Relaxed surfaces of HgGeZnS4 (I-4)

Miller indices refer to the conventional cell with roughly a = 5.5 Å, c = 10.6 Å. A slab's termination, or an adsorbate's site, needn't be the most stable one. Unless it was free, the lattice is the bulk crystal's, which may come from another functional.

A (001) slab (6 Ge, 6 Hg, 24 S and 6 Zn atoms), relaxed in r2SCAN with the first 16 atoms held:
42
Lattice="7.7574 0 0 0 7.7574 0 0 0 29.7907" pbc="T T F"
Zn 5.818 1.939 12.287
Zn 1.939 5.818 12.287
S 2.147 0.06 13.492
S 1.732 3.818 13.492
S 6.025 3.939 13.492
S 5.611 7.697 13.492
Hg 0 0 14.895
Ge 3.879 0 14.895
Ge 0 3.879 14.895
Hg 3.879 3.879 14.895
S 3.939 1.732 16.299
S 7.697 2.147 16.299
S 0.06 5.611 16.299
S 3.818 6.025 16.299
Zn 1.939 1.939 17.504
Zn 5.818 5.818 17.504
S 1.604 0.032 8.175
S 2.275 3.847 8.175
S 5.956 0.188 8.343
S 5.68 3.691 8.343
Zn 5.818 5.818 8.251
Ge 0.058 0.044 9.685
Hg 3.524 0.047 9.703
Hg 0.355 3.831 9.703
Ge 3.821 3.835 9.685
S 0.075 1.738 11.136
S 3.804 2.141 11.136
S 3.959 5.614 11.06
S 7.677 6.022 11.06
S 6.023 0.08 18.73
S 5.613 3.799 18.73
S 2.14 3.954 18.655
S 1.739 7.682 18.655
Ge 3.834 3.937 20.106
Hg 0.047 4.233 20.087
Hg 3.832 7.403 20.087
Ge 0.044 7.699 20.106
S 0.187 1.801 21.448
S 3.691 2.078 21.448
Zn 5.818 1.939 21.541
S 3.846 5.483 21.616
S 0.032 6.153 21.616

A (001) slab (3 Ge, 3 Hg, 12 S and 3 Zn atoms), relaxed in r2SCAN with the first 7 atoms held:
21
Lattice="5.4853 0 0 0 5.4853 0 0 0 28.586" pbc="T T F"
Zn 2.743 0 12.287
S 1.475 1.561 13.492
S 4.01 3.925 13.492
Hg 0 0 14.895
Ge 2.743 2.743 14.895
S 3.925 1.475 16.299
S 1.561 4.01 16.299
Zn 0 2.743 7.77
S 1.461 1.212 7.995
S 4.024 4.273 7.995
Ge 0 0 9.525
Hg 2.743 2.743 9.82
S 4.324 1.272 11.012
S 1.161 4.213 11.012
Zn 0 2.743 17.634
S 1.297 1.185 18.686
S 4.188 4.3 18.686
Ge 0 0 20.086
Hg 2.743 2.743 20.341
S 4.248 1.155 21.505
S 1.238 4.33 21.505

A (103) slab (4 Ge, 4 Hg, 16 S and 4 Zn atoms), relaxed in r2SCAN with the first 11 atoms held:
28
Lattice="5.4853 0 0 -2.7427 9.7425 0 0 0 25.2773" pbc="T T F"
Ge 0 2.794 10.514
S 1.267 4.544 11.067
Zn 0 6.507 11.249
S 1.561 8.222 11.587
Hg 2.743 0.477 11.983
S 4.218 2.547 12.333
S -1.561 6.081 12.945
Ge 2.743 7.903 13.451
S -1.475 9.653 14.004
Zn 0 1.874 14.186
S 1.561 3.589 14.525
S 1.401 5.835 6.947
S 1.057 9.388 7.338
Ge 0.406 7.443 7.911
S 4.293 3.085 8.599
Zn 2.944 1.227 8.698
Hg 2.644 4.998 8.989
S -1.196 7.219 9.344
S 1.111 0.919 9.962
Hg 0.008 5.45 15.105
S 1.431 7.661 15.233
S 3.99 1.425 15.88
Ge 2.776 3.167 16.39
Zn 2.975 7.164 16.829
S 3.911 5.025 16.957
Hg 1.376 0.594 18.102
S 1.513 2.933 18.159
S -1.269 8.057 18.372

A (112) slab (4 Ge, 4 Hg, 16 S and 4 Zn atoms), relaxed in r2SCAN with the first 10 atoms held:
28
Lattice="6.5008 0 0 0 7.7574 0 0 0 26.5915" pbc="T T F"
Hg 1.872 0 12.41
Zn 5.123 1.939 12.41
Ge 1.872 3.879 12.41
S 6.213 3.939 12.963
S 3.035 5.611 13.199
S 2.963 2.147 13.296
S 5.966 7.697 13.295
Ge 6.059 0 15.523
Hg 6.059 3.879 15.523
Zn 2.809 5.818 15.523
S 4.232 0.016 6.949
Ge 4.161 0.064 8.986
S 2.04 0.234 9.848
Hg 4.448 3.939 9.813
Zn 0.98 6.033 9.831
S 5.366 1.728 10.085
S 1.82 3.932 10.165
S 5.244 6.181 10.233
S 3.918 0.059 16.122
S 0.788 1.723 16.262
S 3.656 3.824 16.418
S 0.656 6.038 16.441
Zn 0.318 2.393 18.393
Hg 4.358 7.366 18.617
Ge 3.653 3.789 18.677
S 4.84 1.971 19.425
S 1.64 3.765 19.493
S 4.784 5.34 19.766

A (101) slab (3 Ge, 3 Hg, 12 S and 3 Zn atoms), relaxed in r2SCAN with the first 9 atoms held:
21
Lattice="5.4853 0 0 -2.7427 5.8939 0 0 0 28.0531" pbc="T T F"
Hg 2.743 3.341 11.273
S 4.303 1.412 11.925
Zn 0 5.65 12.486
S 1.267 3.858 13.307
Ge 0 2.065 13.7
S 1.182 0.233 14.169
S -1.267 2.758 15.4
Hg 2.743 0.789 16.128
S 1.561 4.754 16.78
S -1.345 3.997 7.218
Zn 3.031 2.308 8.197
S 4.093 0.341 8.316
Ge 0.007 4.604 8.81
S 1.121 2.7 9.433
S -1.252 5.276 10.619
Zn 0.041 2.996 17.237
S 1.314 1.287 18.25
Ge 2.739 5.411 18.541
S -1.598 3.482 19.001
Hg 0.069 4.643 20.195
S 4.683 0.075 20.571

A (110) slab (8 Ge, 8 Hg, 32 S and 8 Zn atoms), relaxed in r2SCAN with the first 24 atoms held:
56
Lattice="7.7574 0 0 0 10.4338 0 0 0 29.6548" pbc="T T F"
S 3.818 1.404 11.363
S 7.697 6.621 11.363
S 1.732 3.813 13.035
S 5.611 9.03 13.035
Hg 0 0 13.095
Ge 3.879 0 13.095
Ge 0 5.217 13.095
Hg 3.879 5.217 13.095
S 6.025 3.813 13.156
S 2.147 9.03 13.156
S 3.939 1.404 14.827
S 0.06 6.621 14.827
Zn 1.939 2.608 15.035
Zn 5.818 7.825 15.035
S 7.697 1.404 15.242
S 3.818 6.621 15.242
S 5.611 3.813 16.914
S 1.732 9.03 16.914
Ge 0 0 16.974
Hg 3.879 0 16.974
S 2.147 3.813 17.034
Hg 0 5.217 16.974
Ge 3.879 5.217 16.974
S 6.025 9.03 17.034
S 0.235 5.206 6.764
Zn 5.82 5.131 7.124
S 0.107 1.177 7.208
S 3.815 6 7.248
Zn 0.916 3.159 7.687
S 6.224 8.934 8.837
Ge 0.072 0.004 9.066
S 1.879 9.05 9.147
S 5.547 3.765 9.209
Ge 3.707 5.039 9.232
Hg 0.162 5.694 9.168
S 2.028 3.673 9.613
Hg 4.235 10.018 9.605
S 0.063 1.323 10.903
S 3.913 6.557 10.897
Zn 1.976 7.854 11.139
Zn 5.876 2.545 11.168
S 0.051 1.379 18.727
S 3.856 6.474 18.848
Zn 5.832 2.655 18.941
Zn 1.87 7.834 18.949
S 3.816 1.442 19.058
S 7.681 6.58 19.111
Hg 3.437 4.667 20.497
Hg 7.357 10.103 20.55
Ge 3.711 0.171 20.889
S 6.116 3.829 20.895
S 1.969 9.148 20.889
Ge 0.031 5.303 21.012
S 5.343 9.245 21.489
S 2.28 3.168 21.974
S 3.572 1.69 22.55

A (102) slab (6 Ge, 6 Hg, 24 S and 6 Zn atoms), relaxed in r2SCAN with the first 14 atoms held:
42
Lattice="5.4853 0 0 0 15.14 0 0 0 23.9369" pbc="T T F"
S 1.182 1.709 10.85
S 1.475 13.263 10.936
Ge 0 3.595 10.994
Zn 0 7.38 10.994
S 1.561 9.129 10.994
Hg 0 11.165 10.994
S 1.267 5.419 11.197
S 3.925 7.292 12.74
S 4.218 3.706 12.826
Hg 2.743 1.608 12.884
Ge 2.743 9.178 12.884
Zn 2.743 12.963 12.884
S 4.303 14.711 12.884
S 4.01 11.002 13.087
S 0.911 9.519 6.484
S 1.434 6.014 6.848
S 1.763 1.964 6.914
S 1.479 13.123 7.235
Ge 0.398 7.745 7.528
Zn 0.166 11.327 7.615
Hg 0.083 0.572 7.732
Hg 2.512 5.293 8.929
Zn 2.647 1.818 8.975
S 4.323 7.734 9.018
S 3.854 11.187 8.987
S 4.302 3.555 9.094
Ge 2.702 13.13 9.063
S 3.947 14.956 9.363
Zn 5.434 3.136 14.73
S 1.406 5.085 14.718
Hg 0.062 7.261 14.722
S 1.474 9.334 14.749
S 1.274 12.836 14.664
Ge 0.04 14.631 14.771
S 1.308 1.357 14.993
Ge 3.058 5.057 16.089
Zn 3.07 9.08 16.322
S 3.998 3.251 16.585
S 4.305 14.669 16.604
S 3.919 6.9 16.821
Hg 4.316 12.35 16.926
S 4.485 10.13 17.578

A (114) slab (10 Ge, 10 Hg, 40 S and 10 Zn atoms), relaxed in r2SCAN with the first 28 atoms held:
70
Lattice="10.1211 0 0 4.1755 14.3303 0 0 0 24.9626" pbc="T T F"
Zn 7.75 5.315 10.515
Zn 4.777 12.48 10.515
S 7.254 0.686 10.564
S 5.517 4.613 10.631
S 4.281 7.851 10.564
S 12.665 11.778 10.631
S 0.615 0.32 11.399
S 7.763 7.485 11.399
Ge 2.689 1.116 11.597
S 8.978 3.66 11.63
Hg 11.324 4.698 11.597
Ge 9.837 8.281 11.597
S 6.005 10.825 11.63
Hg 8.351 11.863 11.597
Zn 6.263 0.499 12.68
S 2.795 3.035 12.729
Zn 3.29 7.664 12.68
S 9.943 10.2 12.729
S 11.178 6.962 12.796
S 8.206 14.127 12.796
S 6.277 2.669 13.564
S 3.304 9.835 13.564
Ge 8.351 3.465 13.762
S 4.519 6.009 13.795
Hg 6.864 7.047 13.762
Ge 5.378 10.63 13.762
S 11.667 13.174 13.795
Hg 14.013 14.213 13.762
Ge 8.531 4.105 6.538
S 6.849 2.594 6.872
S 10.506 2.604 7.14
S 4.631 6.35 7.312
S 11.979 13.12 7.337
Hg 9.223 0.659 7.429
S 7.279 9.526 7.427
Hg 6.961 7.043 7.749
Ge 5.242 10.448 8.09
S 8.753 5.532 8.442
S 5.824 12.5 8.465
Zn 1.95 2.959 8.699
Zn 9.005 10.195 8.728
Hg 5.945 2.589 9.102
S 2.051 5.191 9.241
S 9.193 12.389 9.221
Ge 4.178 5.906 9.379
S 10.446 8.545 9.428
Ge 11.324 13.108 9.426
S 3.388 1.422 9.502
Hg 12.829 9.53 9.64
Zn 1.715 2.669 14.673
S 8.676 5.448 14.693
Zn 8.804 10.26 14.858
S 9.66 2.141 15.028
S 6.654 9.299 14.973
S 5.143 12.388 15.097
Zn 13.212 11.326 15.363
S 8.638 12.356 15.639
S 9.618 8.266 15.886
Ge 10.696 12.994 15.939
Hg 5.621 2.22 16.041
Ge 4.188 5.851 16.03
S 2.327 4.576 16.391
Hg 11.882 8.244 16.525
S 2.974 2.577 16.573
Zn 7.601 5.9 16.668
S 11.837 11.41 17.042
S 5.751 4.718 17.13
S 3.968 7.751 17.133
S 6.738 0.431 17.219
S 8.5 7.734 17.555
